Relaxed structures from a DFT study of these cases:
- an O vacancy with Mg in place of Hf beside it near the interface of amorphous HfO2 on amorphous In2O3
- an O vacancy near the interface of amorphous HfO2 on amorphous In2O3

They can include metastable forms and reference structures, such as a clean host or a free molecule. Learned potentials proposed many of the starting structures, and made any amorphous part.

A periodic cell (Hf39In52MgO157, charge +2), relaxed in r2SCAN:
249
Lattice="11 0 0 0 11 0 0 0 26.2338" pbc="T T T"
Hf 7.729 8.145 0.195
Hf 5.597 5.478 0.291
O 9.531 7.184 0.277
O 5.834 9.492 0.258
O 10.965 4.575 0.383
In 1.805 5.672 0.487
O 3.894 6.43 0.503
In 9.825 0.248 0.649
O 1.041 0.855 0.578
O 7.712 0.908 0.748
O 2.688 3.683 0.996
O 2.759 9.676 1.126
In 4.294 8.294 1.324
In 5.7 0.368 1.38
In 0.722 2.922 1.414
O 3.749 1.285 1.589
O 6.486 7.197 1.593
O 8.659 9.386 1.634
O 9.872 2.011 1.925
In 10.725 8.33 1.857
In 7.888 2.885 2.016
O 1.48 7.19 2.024
O 5.57 4.618 2.083
In 2.087 0.167 2.449
O 6.066 2.037 2.646
In 4.169 3.091 2.669
O 0.914 4.708 2.909
O 0.183 10.169 3.044
O 8.162 4.715 3.168
O 5.589 10.202 3.229
O 1.303 1.951 3.323
O 4.279 7.468 3.344
In 7.476 9.261 3.286
In 6.27 6.073 3.43
In 10.102 5.394 3.602
In 2.343 6.425 3.717
O 9.991 7.496 3.715
In 10.236 1.489 3.97
O 8.205 2.012 4.08
O 3.458 4.538 4.137
O 7.078 7.667 4.455
O 2.642 10.572 4.511
In 6.298 0.972 4.573
O 4.287 2.03 4.641
In 1.551 3.601 4.643
In 4.214 9.062 4.781
O 10.368 3.475 4.93
O 7.883 10.456 4.936
In 0.742 9.571 5
O 2.213 8.042 5.181
In 8.086 3.769 5.26
O 6.27 5.116 5.378
O 1.242 5.603 5.521
In 8.852 7.603 5.578
O 10.704 0.489 5.722
O 9.146 5.579 5.701
In 4.726 3.736 5.809
In 3.179 0.883 6.129
O 5.074 10.713 6.123
O 6.641 2.489 6.188
O 1.825 2.604 6.469
O 10.314 8.89 6.465
O 4.549 7.939 6.598
In 8.979 10.587 6.662
In 10.721 4.838 6.856
In 2.566 6.74 6.891
O 4.075 5.207 7.234
In 5.919 6.373 7.156
O 7.515 7.933 7.173
O 4.19 2.352 7.479
In 0.318 1.62 7.574
O 1.867 10.929 7.634
O 9.821 3.147 7.754
In 5.687 9.409 7.794
In 6.032 1.474 7.896
O 1.451 5.04 8.118
O 7.397 10.842 8.06
O 10.108 0.125 8.434
O 1.531 7.713 8.408
In 2.879 3.629 8.48
O 7.114 5.226 8.599
O 9.753 5.954 8.574
In 0.398 9.407 8.568
O 4.716 10.972 9.001
In 8.121 7.246 9.079
O 5.827 7.767 9.088
O 1.51 2.144 9.427
In 9.045 4.016 9.509
In 2.712 0.346 9.611
In 0.589 6.227 9.57
O 9.584 8.799 9.636
O 6.482 2.376 9.706
In 8.632 10.885 9.982
In 5.998 4.391 10.144
O 3.903 4.195 10.194
O 1.431 9.932 10.428
O 9.33 1.958 10.644
O 10.859 4.519 10.619
O 6.74 10.075 10.843
In 5.601 0.825 10.878
In 5.636 8.063 11.121
In 0.328 2.57 11.184
O 7.822 7.362 11.172
O 7.872 4.376 11.319
O 3.634 1.121 11.367
O 0.471 7.089 11.437
O 3.487 7.348 11.383
O 5.677 5.901 11.614
In 9.637 8.275 11.752
In 3.672 5.362 11.911
In 1.95 8.604 11.96
O 9.106 10.336 11.997
In 8.276 2.667 12.473
O 6.72 1.278 12.558
O 1.802 4.365 12.605
O 1.058 1.487 12.838
In 10.903 5.513 12.817
In 7.406 5.973 12.822
O 10.252 3.577 13.011
In 3.198 2.189 13.069
O 5.906 8.707 13.1
O 4.48 3.855 13.204
In 7.236 10.323 13.185
O 0.189 8.913 13.258
O 9.286 6.81 13.369
O 3.231 9.126 13.53
In 10.333 10.777 13.609
O 9.295 1.543 14.042
O 1.843 3.836 14.005
O 7.3 3.634 14.286
O 5.993 6.214 14.502
Hf 0.157 2.545 14.579
O 8.871 9.421 14.587
O 3.749 0.999 14.654
O 0.628 6.269 14.679
Hf 4.72 8.217 14.746
In 2.32 10.435 14.832
Hf 5.383 4.208 15.005
Hf 10.487 7.899 15.11
O 6.969 0.345 15.162
O 0.534 0.475 15.19
Mg 2.247 5.502 15.596
O 1.252 8.779 15.637
Hf 8.024 2.162 15.66
O 9.778 3.527 15.72
O 6.447 8.554 15.744
O 3.588 3.927 15.902
O 3.444 7.112 15.919
O 9.049 6.416 16.142
O 3.986 9.708 16.08
Hf 5.024 0.611 16.258
O 5.966 2.554 16.307
O 1.068 2.448 16.482
Hf 8.138 9.993 16.499
O 9.233 0.755 16.598
Hf 7.133 6.847 16.569
O 5.835 5.254 16.788
O 9.995 9.061 16.857
Hf 2.38 8.41 17.24
Hf 9.421 4.695 17.292
Hf 0.218 0.816 17.411
O 1.747 5.054 17.427
O 8.119 3.161 17.526
O 6.343 10.711 17.522
Hf 2.63 3.228 17.61
O 3.744 1.117 17.654
O 7.77 8.303 17.808
O 1.537 10.339 17.79
O 0.769 7.449 18.049
Hf 6.356 3.92 18.136
O 7.723 5.574 18.322
O 4.463 3.439 18.549
O 10.621 4.431 18.795
O 8.584 10.29 18.803
O 1.541 1.666 18.892
Hf 10.082 8.579 18.88
O 10.128 1.55 19.026
O 3.215 8.997 19.063
Hf 6.639 9.623 19.147
Hf 2.969 0.103 19.327
Hf 1.275 5.798 19.322
O 5.849 7.792 19.336
O 3.207 6.259 19.559
O 2.175 3.868 19.654
O 9.075 7.229 19.918
O 4.979 10.605 19.947
Hf 0.272 2.917 20.127
O 6.163 4.457 20.148
Hf 7.172 6.404 20.26
O 10.587 9.945 20.261
Hf 8.989 0.573 20.406
Hf 4.111 3.632 20.524
O 0.498 7.47 20.542
Hf 4.051 7.696 20.472
O 7.227 1.788 20.554
O 3.73 1.66 20.74
O 7.246 10.231 21.044
O 0.323 4.911 21.167
O 1.994 10.725 21.187
O 9.609 2.467 21.336
O 8.476 5.118 21.292
Hf 5.654 0.749 21.523
O 5.491 6.689 21.508
Hf 0.896 9.093 21.727
Hf 7.483 3.472 21.828
Hf 9.948 6.518 21.822
O 1.13 2.449 21.97
O 3.237 4.707 21.978
O 7.823 7.574 22.006
O 2.808 8.065 22.017
O 5.402 2.817 22.163
O 9.348 0.114 22.366
O 10.042 8.517 22.623
O 4.285 10.925 22.733
Hf 2.497 1.045 22.807
Hf 8.081 9.549 22.88
Hf 1.355 4.434 22.991
O 0.718 6.479 23.138
O 6.482 4.786 23.174
Hf 10.255 1.767 23.284
Hf 6.478 6.812 23.377
O 6.814 0.323 23.507
O 8.246 2.799 23.532
Hf 4.473 4.373 23.602
O 6.183 8.84 23.639
O 0.836 0.581 23.81
O 3.012 2.808 23.799
O 1.19 9.039 23.81
O 9.29 6.269 23.891
O 10.797 3.638 23.979
O 4.574 6.415 23.976
Hf 2.643 7.304 23.985
O 2.502 5.219 24.503
Hf 5.043 10.306 24.534
Hf 10.49 7.875 24.67
O 8.606 9.011 24.787
O 3.148 0.422 24.866
O 3.545 8.9 24.933
O 9.371 1.116 25.026
Hf 7.439 1.759 25.089
In 9.403 4.697 25.269
O 6.929 6.548 25.395
O 4.98 3.867 25.506
Hf 1.787 10.089 25.547
O 5.487 1.133 25.571
O 1.286 7.369 25.578
In 3.524 2.245 25.865
O 7.819 3.618 26.185
O 10.884 9.511 26.227

A periodic cell (Hf39In52MgO157, charge +2), relaxed in r2SCAN:
249
Lattice="11 0 0 0 11 0 0 0 26.2338" pbc="T T T"
Hf 7.725 8.151 0.197
O 5.833 9.488 0.242
Hf 5.569 5.482 0.287
O 9.526 7.176 0.266
O 10.964 4.58 0.383
In 1.796 5.684 0.515
O 3.88 6.447 0.516
In 9.824 0.248 0.627
O 1.046 0.841 0.565
O 7.713 0.901 0.733
O 2.694 3.681 0.979
O 2.77 9.668 1.119
In 5.707 0.361 1.372
In 0.732 2.916 1.398
In 4.316 8.299 1.363
O 3.756 1.278 1.575
O 6.48 7.213 1.606
O 8.659 9.383 1.631
O 9.882 2.003 1.9
In 10.722 8.338 1.863
In 7.898 2.873 2.005
O 1.477 7.206 2.047
O 5.573 4.619 2.071
In 2.101 0.157 2.444
O 6.075 2.031 2.632
In 4.178 3.08 2.657
O 0.936 4.714 2.887
O 8.174 4.701 3.143
O 0.191 10.174 3.053
O 5.601 10.183 3.211
O 1.319 1.946 3.299
In 7.484 9.229 3.292
In 6.316 6.044 3.427
O 4.285 7.467 3.368
In 10.114 5.387 3.573
In 2.361 6.429 3.73
O 9.968 7.49 3.697
In 10.254 1.464 3.944
O 8.222 1.992 4.058
O 3.474 4.523 4.12
O 7.08 7.646 4.474
O 2.659 10.565 4.503
In 6.313 0.956 4.562
O 4.309 2.012 4.625
In 1.565 3.595 4.623
In 4.235 9.053 4.811
O 10.389 3.46 4.882
O 7.894 10.443 4.925
In 0.766 9.577 5.011
O 2.235 8.044 5.21
In 8.131 3.734 5.263
O 6.314 5.087 5.372
O 1.271 5.6 5.508
In 8.87 7.582 5.592
O 10.71 0.482 5.711
O 9.175 5.561 5.655
In 4.755 3.72 5.785
In 3.2 0.875 6.121
O 5.091 10.69 6.122
O 6.672 2.461 6.178
O 1.84 2.599 6.448
O 10.334 8.878 6.461
O 4.576 7.933 6.643
In 8.986 10.567 6.652
In 10.751 4.86 6.836
In 2.59 6.738 6.91
In 5.96 6.358 7.142
O 4.104 5.207 7.179
O 7.536 7.928 7.184
O 4.214 2.334 7.45
In 0.322 1.616 7.55
O 1.88 10.918 7.622
O 9.819 3.155 7.678
In 5.712 9.39 7.831
In 6.052 1.462 7.894
O 1.475 5.057 8.117
O 7.413 10.822 8.061
O 10.119 0.105 8.412
In 2.901 3.628 8.436
O 1.579 7.73 8.443
O 9.782 6.028 8.469
O 7.185 5.222 8.581
In 0.419 9.41 8.569
O 4.726 10.964 9.003
In 8.147 7.256 9.114
O 5.913 7.754 9.147
O 1.518 2.155 9.364
In 9.024 4.012 9.427
In 2.719 0.364 9.6
In 0.57 6.252 9.555
O 6.539 2.348 9.697
O 9.628 8.777 9.678
O 4.043 4.249 10.027
In 8.653 10.901 9.978
In 6.069 4.401 10.139
O 1.427 9.967 10.446
O 10.722 4.6 10.542
O 9.405 1.942 10.592
In 5.589 0.828 10.877
O 6.758 10.084 10.858
In 0.413 2.702 11.133
In 5.698 8.031 11.195
O 7.886 4.351 11.276
O 7.9 7.33 11.277
O 3.621 1.17 11.353
O 0.576 7.067 11.485
O 3.558 7.418 11.468
In 3.633 5.366 11.746
O 5.717 5.886 11.661
In 9.703 8.263 11.792
O 1.96 4.088 11.96
In 1.97 8.645 11.976
O 9.113 10.361 11.996
In 8.313 2.633 12.385
O 6.713 1.32 12.545
In 0.177 5.367 12.731
O 1.009 1.577 12.93
In 3.095 2.415 12.937
O 10.179 3.576 12.905
In 7.509 5.843 12.867
O 5.851 8.819 13.141
In 7.247 10.377 13.162
O 4.389 4.033 13.264
O 0.135 9.025 13.254
O 9.499 6.698 13.438
In 10.46 10.993 13.429
O 3.142 9.205 13.593
O 9.243 1.591 14.053
O 7.252 3.751 14.229
O 1.074 4.508 14.488
O 3.72 1.201 14.586
Hf 0.103 2.779 14.624
O 6.094 6.302 14.565
O 8.729 9.424 14.572
Hf 4.685 8.302 14.757
In 2.333 10.624 14.818
O 1.065 7.095 14.94
Hf 5.345 4.301 15
Hf 10.173 8.032 15.068
O 0.492 0.408 15.229
O 6.909 0.409 15.157
O 1.177 8.454 15.549
Hf 7.975 2.247 15.62
O 9.631 3.619 15.719
Mg 2.272 5.561 15.682
O 6.34 8.637 15.837
O 3.534 3.965 15.911
O 3.503 7.192 16.039
O 3.921 9.822 16.04
Hf 4.977 0.714 16.204
O 9.023 6.507 16.151
O 5.925 2.642 16.268
Hf 8.055 10.111 16.498
O 9.165 0.841 16.589
O 0.952 2.449 16.556
Hf 7.054 6.903 16.564
O 5.746 5.33 16.817
O 9.988 9.218 16.805
Hf 9.351 4.745 17.337
Hf 2.392 8.417 17.337
Hf 0.153 0.78 17.385
O 8.053 3.208 17.545
O 1.72 5.102 17.476
O 6.275 10.791 17.519
O 3.697 1.171 17.628
Hf 2.576 3.246 17.591
O 1.567 10.305 17.613
O 7.804 8.368 17.79
Hf 6.289 3.97 18.127
O 0.738 7.52 18.117
O 7.672 5.631 18.304
O 4.412 3.453 18.548
O 10.575 4.45 18.809
Hf 9.988 8.608 18.821
O 8.528 10.362 18.776
O 1.495 1.6 18.914
O 10.085 1.569 19.013
O 3.209 9.02 19.09
Hf 6.596 9.668 19.129
Hf 2.96 0.141 19.322
O 5.838 7.819 19.319
Hf 1.239 5.81 19.363
O 3.176 6.287 19.568
O 2.132 3.855 19.65
O 9.064 7.234 19.902
O 4.958 10.644 19.939
Hf 0.243 2.909 20.118
O 6.127 4.48 20.14
O 10.566 9.93 20.195
Hf 7.154 6.427 20.262
Hf 8.95 0.606 20.393
Hf 4.075 3.635 20.522
Hf 4.045 7.697 20.502
O 7.2 1.799 20.554
O 0.497 7.437 20.614
O 3.695 1.664 20.737
O 7.22 10.232 21.029
O 0.299 4.9 21.184
O 1.975 10.72 21.171
O 9.582 2.48 21.328
O 8.453 5.126 21.27
Hf 5.637 0.759 21.536
O 5.484 6.709 21.513
Hf 0.867 9.097 21.718
Hf 7.461 3.483 21.82
Hf 9.929 6.519 21.829
O 1.098 2.441 21.968
O 3.212 4.72 21.971
O 7.813 7.58 21.996
O 2.789 8.062 22.025
O 5.374 2.824 22.152
O 9.342 0.11 22.336
O 10.025 8.524 22.62
O 4.263 10.919 22.722
Hf 2.472 1.039 22.801
Hf 8.067 9.554 22.869
Hf 1.332 4.426 23.004
O 6.464 4.79 23.161
O 0.67 6.455 23.188
Hf 10.237 1.765 23.271
Hf 6.492 6.809 23.393
O 6.795 0.324 23.483
O 8.222 2.79 23.512
Hf 4.452 4.381 23.598
O 6.171 8.838 23.623
O 0.814 0.57 23.796
O 2.989 2.809 23.788
O 1.174 9.028 23.805
O 9.233 6.273 23.883
O 10.773 3.629 23.988
O 4.577 6.418 23.982
Hf 2.632 7.301 23.992
O 2.501 5.219 24.499
Hf 5.03 10.298 24.526
Hf 10.481 7.869 24.669
O 8.589 9.007 24.777
O 3.133 0.418 24.854
O 3.537 8.899 24.916
O 9.352 1.1 25.001
Hf 7.428 1.763 25.081
In 9.397 4.714 25.278
O 6.916 6.548 25.409
O 4.976 3.867 25.494
Hf 1.784 10.075 25.549
O 5.48 1.127 25.557
O 1.286 7.379 25.59
In 3.521 2.238 25.854
O 7.826 3.605 26.171
O 10.875 9.504 26.222

A periodic cell (Hf39In52MgO157), relaxed in r2SCAN:
249
Lattice="11 0 0 0 11 0 0 0 26.2338" pbc="T T T"
O 10.893 9.488 0.013
Hf 7.731 8.127 0.219
Hf 5.585 5.476 0.325
O 9.534 7.159 0.283
O 5.836 9.463 0.271
O 10.988 4.561 0.4
O 3.893 6.438 0.526
In 9.843 0.227 0.639
O 1.067 0.837 0.568
In 1.808 5.682 0.56
O 7.737 0.862 0.744
O 2.72 3.672 0.992
O 2.785 9.674 1.116
In 5.73 0.341 1.393
In 0.759 2.907 1.416
In 4.306 8.284 1.401
O 3.78 1.268 1.594
O 6.501 7.174 1.635
O 8.659 9.338 1.677
O 9.901 1.982 1.898
In 10.722 8.318 1.896
In 7.925 2.865 2.039
O 5.582 4.6 2.104
O 1.509 7.236 2.064
In 2.117 0.151 2.45
O 6.098 2.015 2.64
In 4.184 3.067 2.693
O 1 4.747 2.891
O 8.255 4.723 3.024
O 0.19 10.187 3.057
O 5.613 10.174 3.242
O 1.364 1.952 3.297
In 7.479 9.188 3.342
In 6.502 5.937 3.443
O 4.244 7.508 3.386
In 10.147 5.343 3.615
In 2.353 6.438 3.778
O 10.045 7.467 3.759
In 10.278 1.433 3.924
O 8.239 1.999 4.094
O 3.489 4.513 4.163
O 7.161 7.574 4.5
O 2.654 10.564 4.511
In 6.323 0.954 4.574
O 4.326 1.998 4.647
In 1.567 3.606 4.658
O 10.424 3.422 4.78
In 4.209 9.055 4.837
O 7.877 10.438 4.949
In 0.76 9.574 5.025
O 2.215 8.044 5.267
O 6.398 5.014 5.405
In 8.28 3.582 5.509
O 1.256 5.588 5.556
O 10.7 0.467 5.701
O 9.207 5.492 5.656
In 8.948 7.521 5.666
In 4.784 3.72 5.804
In 3.177 0.869 6.148
O 6.671 2.392 6.221
O 5.066 10.695 6.178
O 1.815 2.577 6.46
O 10.349 8.898 6.481
O 4.585 7.931 6.627
In 8.971 10.549 6.676
In 10.735 4.929 6.992
In 2.583 6.742 6.988
In 5.989 6.364 7.113
O 4.145 5.214 7.208
O 7.55 7.906 7.186
O 4.2 2.346 7.448
O 9.604 3.105 7.427
In 0.302 1.59 7.537
O 1.87 10.919 7.648
In 5.987 1.392 7.898
In 5.675 9.371 7.867
O 1.524 5.039 8.138
O 7.376 10.782 8.076
O 10.024 6.441 8.28
O 10.098 0.115 8.409
In 2.908 3.601 8.479
O 7.258 5.187 8.567
O 1.651 7.694 8.579
In 0.383 9.313 8.606
O 4.675 0.012 9.063
In 8.237 7.192 9.082
O 5.876 7.703 9.105
In 8.67 3.507 9.342
O 1.464 2.179 9.366
O 6.616 2.436 9.604
In 2.647 0.402 9.675
In 0.613 6.073 9.703
O 9.548 8.861 9.692
O 10.409 4.351 10.006
In 8.605 10.831 9.999
O 4.046 4.169 10.092
In 6.035 4.532 10.145
O 1.366 9.989 10.46
O 9.273 1.84 10.642
In 5.549 0.923 10.913
O 6.661 10.126 10.857
In 0.312 2.845 11.113
In 5.653 8.091 11.14
O 7.831 7.334 11.171
O 7.768 4.341 11.349
O 3.515 7.463 11.306
O 3.579 1.315 11.4
O 1.605 4.72 11.508
O 0.395 7.134 11.461
In 3.566 5.415 11.725
O 5.635 5.96 11.667
In 9.614 8.256 11.818
In 1.932 8.615 11.928
O 9.047 10.31 12.035
In 8.281 2.685 12.466
O 6.691 1.328 12.563
O 0.914 1.548 12.762
In 7.455 5.94 12.825
O 10.217 3.674 12.888
In 0.166 5.511 12.973
In 2.987 2.41 13.139
O 5.915 8.752 13.13
O 4.293 4.066 13.25
In 7.226 10.374 13.202
O 0.199 9 13.274
O 9.344 6.788 13.412
O 3.216 9.133 13.518
In 10.411 10.925 13.456
O 9.235 1.588 14.029
O 1.612 3.853 14.188
O 7.234 3.678 14.281
O 6.059 6.266 14.54
O 3.71 1.091 14.622
Hf 0.141 2.631 14.61
O 8.87 9.464 14.613
Hf 4.711 8.244 14.739
O 0.69 6.412 14.756
In 2.319 10.487 14.782
Hf 5.349 4.279 14.985
Hf 10.48 8.009 15.108
O 6.931 0.386 15.162
O 0.541 0.536 15.163
Hf 7.993 2.215 15.644
Mg 2.233 5.415 15.56
O 1.253 8.866 15.649
O 9.715 3.625 15.677
O 6.415 8.594 15.787
O 3.437 7.117 15.905
O 3.607 3.902 15.959
O 3.976 9.752 16.047
Hf 4.991 0.658 16.225
O 9.066 6.483 16.184
O 5.95 2.591 16.312
Hf 8.123 10.045 16.483
O 9.195 0.815 16.594
O 0.942 2.45 16.608
Hf 7.126 6.878 16.551
O 5.803 5.298 16.792
O 10.029 9.204 16.885
Hf 2.365 8.41 17.213
Hf 9.409 4.737 17.298
Hf 0.167 0.771 17.415
O 1.746 5.058 17.433
O 8.105 3.204 17.524
O 6.309 10.747 17.518
O 3.712 1.131 17.646
Hf 2.603 3.205 17.609
O 7.812 8.342 17.802
O 1.552 10.337 17.816
Hf 6.324 3.943 18.111
O 0.746 7.463 18.051
O 7.7 5.602 18.317
O 4.448 3.425 18.566
O 10.605 4.445 18.809
O 8.556 10.332 18.814
Hf 10.05 8.592 18.864
O 1.519 1.622 18.952
O 10.103 1.551 19.036
O 3.227 8.976 19.047
Hf 6.626 9.643 19.128
Hf 2.948 0.092 19.315
Hf 1.27 5.795 19.312
O 5.859 7.797 19.328
O 3.206 6.238 19.587
O 2.159 3.857 19.655
O 9.068 7.227 19.924
O 4.968 10.608 19.951
Hf 0.264 2.909 20.121
O 6.158 4.455 20.146
Hf 7.167 6.404 20.257
O 10.57 9.931 20.262
Hf 8.978 0.574 20.418
Hf 4.102 3.623 20.528
Hf 4.048 7.696 20.467
O 7.221 1.778 20.573
O 0.497 7.455 20.557
O 3.718 1.654 20.766
O 7.231 10.215 21.053
O 0.319 4.903 21.182
O 1.996 10.7 21.197
O 9.607 2.464 21.344
O 8.472 5.113 21.293
Hf 5.645 0.739 21.527
O 5.494 6.699 21.512
Hf 0.889 9.078 21.732
Hf 7.476 3.467 21.831
Hf 9.945 6.509 21.822
O 1.122 2.44 21.98
O 3.23 4.695 21.987
O 7.826 7.563 22.021
O 2.804 8.051 22.02
O 5.4 2.812 22.169
O 9.347 0.103 22.375
O 10.04 8.506 22.635
O 4.289 10.909 22.743
Hf 2.502 1.035 22.803
Hf 8.077 9.539 22.888
Hf 1.351 4.426 22.998
O 6.48 4.78 23.177
O 0.711 6.466 23.155
Hf 10.261 1.76 23.281
Hf 6.48 6.801 23.387
O 6.816 0.303 23.52
O 8.24 2.773 23.525
Hf 4.468 4.367 23.613
O 6.183 8.826 23.65
O 0.842 0.566 23.805
O 3.022 2.792 23.808
O 1.182 9.018 23.822
O 9.286 6.253 23.903
O 10.794 3.627 23.994
O 4.572 6.411 23.975
Hf 2.639 7.287 23.993
O 2.509 5.205 24.504
Hf 5.047 10.29 24.546
Hf 10.49 7.856 24.683
O 8.604 8.995 24.803
O 3.157 0.413 24.869
O 3.542 8.892 24.918
O 9.387 1.101 25.021
Hf 7.455 1.741 25.097
In 9.416 4.694 25.299
O 6.915 6.538 25.416
O 4.994 3.869 25.514
O 5.502 1.116 25.584
O 1.287 7.342 25.593
Hf 1.798 10.078 25.552
In 3.55 2.23 25.873
O 7.849 3.576 26.182

A periodic cell (Hf39In52MgO157, charge +1, net moment 1 μB), relaxed in r2SCAN:
249
Lattice="11 0 0 0 11 0 0 0 26.2338" pbc="T T T"
Hf 7.725 8.114 0.198
Hf 5.614 5.443 0.299
O 9.527 7.156 0.271
O 5.819 9.461 0.269
O 10.955 4.561 0.389
In 1.807 5.651 0.492
O 3.906 6.397 0.494
O 1.032 0.837 0.576
In 9.819 0.224 0.661
O 7.703 0.884 0.757
O 2.684 3.66 0.989
O 2.752 9.668 1.114
In 4.265 8.264 1.319
In 5.692 0.341 1.393
In 0.717 2.905 1.412
O 3.746 1.267 1.593
O 6.502 7.143 1.581
O 8.656 9.367 1.628
In 10.739 8.309 1.85
O 9.865 1.992 1.927
In 7.88 2.869 2.028
O 1.515 7.192 2.013
O 5.575 4.592 2.092
In 2.083 0.153 2.447
O 6.065 2.011 2.651
In 4.169 3.071 2.674
O 0.93 4.712 2.892
O 0.187 10.153 3.036
O 8.164 4.7 3.156
O 5.597 10.195 3.248
O 1.306 1.945 3.313
O 4.289 7.471 3.342
In 7.492 9.269 3.297
In 6.302 6.051 3.432
In 10.105 5.375 3.58
In 2.354 6.425 3.722
O 10.007 7.479 3.694
In 10.238 1.488 3.976
O 8.205 2.014 4.09
O 3.468 4.533 4.124
O 7.104 7.658 4.438
O 2.646 10.58 4.515
In 6.3 0.972 4.596
O 4.295 2.031 4.645
In 1.56 3.601 4.633
In 4.223 9.068 4.789
O 10.384 3.473 4.894
O 7.895 10.466 4.939
In 0.75 9.581 5.003
O 2.224 8.049 5.178
In 8.111 3.756 5.293
O 6.299 5.116 5.387
O 1.263 5.607 5.511
In 8.876 7.592 5.574
O 10.709 0.489 5.723
O 9.169 5.571 5.656
In 4.744 3.745 5.802
In 3.182 0.891 6.146
O 5.071 10.72 6.135
O 6.653 2.486 6.206
O 10.325 8.891 6.449
O 1.826 2.613 6.458
O 4.559 7.965 6.613
In 8.981 10.573 6.677
In 10.74 4.87 6.847
In 2.574 6.762 6.9
O 4.088 5.239 7.187
In 5.936 6.396 7.17
O 7.536 7.948 7.153
O 4.202 2.367 7.463
In 0.315 1.644 7.581
O 9.792 3.166 7.682
O 1.879 10.969 7.664
In 5.67 9.443 7.831
In 6.037 1.501 7.939
O 1.464 5.061 8.12
O 7.395 10.85 8.07
O 10.105 0.141 8.427
O 1.548 7.737 8.417
In 2.9 3.655 8.464
O 9.788 6.029 8.462
O 7.179 5.237 8.599
In 0.437 9.446 8.589
O 4.708 0.027 9.045
In 8.17 7.284 9.059
O 5.877 7.783 9.085
O 1.498 2.215 9.402
In 9.007 4 9.459
In 0.567 6.238 9.565
O 9.631 8.818 9.637
In 2.712 0.448 9.67
O 6.548 2.386 9.73
O 4.044 4.273 10.045
In 8.634 10.94 10.001
In 6.075 4.429 10.176
O 1.447 10 10.439
O 9.396 1.99 10.636
O 10.671 4.609 10.581
O 6.711 10.128 10.864
In 5.568 0.902 10.955
In 5.674 8.096 11.134
In 0.421 2.747 11.216
O 7.869 7.405 11.157
O 3.559 7.45 11.335
O 3.605 1.31 11.415
O 7.886 4.383 11.35
O 0.567 7.117 11.429
O 5.701 5.947 11.639
In 9.71 8.273 11.75
In 3.632 5.41 11.751
In 1.999 8.653 11.936
O 1.904 4.276 12.017
O 9.121 10.331 11.984
In 8.374 2.681 12.468
O 6.792 1.312 12.558
In 0.158 5.469 12.806
In 7.513 6.016 12.78
O 0.965 1.461 12.882
In 3.017 2.482 13.103
O 10.339 3.6 13.068
O 5.937 8.726 13.134
O 0.226 8.976 13.242
In 7.273 10.347 13.178
O 4.444 4.047 13.258
O 9.421 6.798 13.334
O 3.249 9.203 13.515
In 10.415 10.881 13.506
O 9.25 1.535 14.065
O 7.303 3.613 14.275
O 6.232 6.208 14.533
O 3.731 1.111 14.619
O 1.844 3.664 14.564
O 0.72 6.344 14.647
O 8.886 9.427 14.589
Hf 0.169 2.553 14.718
Hf 4.697 8.292 14.747
In 2.319 10.532 14.786
Hf 5.488 4.256 14.925
Hf 10.521 7.938 15.063
O 6.922 0.345 15.16
O 0.511 0.476 15.252
Mg 2.237 5.46 15.596
O 1.27 8.827 15.609
Hf 8.001 2.155 15.662
O 9.717 3.555 15.732
O 6.411 8.564 15.791
O 3.594 3.876 15.932
O 3.459 7.117 15.881
O 3.97 9.758 16.048
Hf 4.985 0.664 16.22
O 9.089 6.444 16.166
O 5.943 2.583 16.295
Hf 7.135 6.838 16.525
Hf 8.113 9.994 16.47
O 9.164 0.766 16.625
O 0.852 2.373 16.727
O 5.755 5.281 16.764
O 10.053 9.212 16.88
Hf 2.358 8.409 17.21
Hf 9.393 4.696 17.311
O 1.744 5.003 17.436
Hf 0.108 0.665 17.475
O 8.071 3.175 17.541
O 6.301 10.722 17.512
O 3.684 1.13 17.644
Hf 2.522 3.117 17.681
O 7.833 8.308 17.784
O 1.579 10.298 17.811
O 0.753 7.425 18.022
Hf 6.29 3.932 18.094
O 7.667 5.584 18.287
O 4.398 3.444 18.53
O 10.59 4.424 18.821
Hf 10.031 8.554 18.842
O 8.546 10.294 18.828
O 1.494 1.563 19.002
O 10.065 1.533 19.061
O 3.227 8.934 19.051
Hf 6.614 9.621 19.12
Hf 2.948 0.058 19.327
Hf 1.257 5.765 19.306
O 5.853 7.774 19.317
O 3.203 6.168 19.596
O 2.123 3.809 19.66
O 9.059 7.183 19.91
O 4.961 10.595 19.938
Hf 0.225 2.881 20.145
O 6.14 4.426 20.125
Hf 7.157 6.378 20.24
O 10.585 9.902 20.219
Hf 8.941 0.555 20.43
Hf 4.093 3.623 20.516
O 0.49 7.419 20.533
Hf 4.039 7.645 20.456
O 7.205 1.763 20.58
O 3.721 1.646 20.742
O 7.208 10.206 21.051
O 0.301 4.873 21.187
O 1.994 10.678 21.202
O 8.45 5.091 21.288
O 9.573 2.45 21.369
Hf 5.62 0.731 21.515
O 5.486 6.654 21.492
Hf 0.881 9.048 21.704
Hf 7.464 3.449 21.841
Hf 9.934 6.484 21.81
O 1.095 2.408 21.988
O 3.208 4.667 21.981
O 7.808 7.552 22.002
O 2.799 8.026 22.001
O 5.381 2.807 22.163
O 9.344 0.076 22.372
O 10.032 8.483 22.607
O 4.275 10.904 22.741
Hf 2.478 1.014 22.81
Hf 8.061 9.518 22.878
Hf 1.335 4.403 22.999
O 0.707 6.453 23.14
O 6.466 4.762 23.182
Hf 10.24 1.738 23.299
Hf 6.461 6.788 23.366
O 6.807 0.294 23.53
O 8.226 2.777 23.549
Hf 4.455 4.347 23.604
O 6.165 8.813 23.64
O 0.826 0.553 23.832
O 2.994 2.78 23.804
O 1.177 9.011 23.795
O 9.284 6.236 23.884
O 4.553 6.395 23.946
O 10.783 3.605 24
Hf 2.629 7.279 23.974
O 2.491 5.194 24.504
Hf 5.034 10.282 24.541
Hf 10.481 7.844 24.658
O 8.598 8.975 24.779
O 3.141 0.398 24.867
O 3.53 8.874 24.926
O 9.358 1.089 25.038
Hf 7.425 1.729 25.099
In 9.388 4.677 25.278
O 6.919 6.527 25.381
O 4.972 3.842 25.503
Hf 1.771 10.068 25.534
O 5.474 1.106 25.584
O 1.277 7.345 25.575
In 3.516 2.22 25.867
O 7.799 3.606 26.196
O 10.875 9.487 26.222
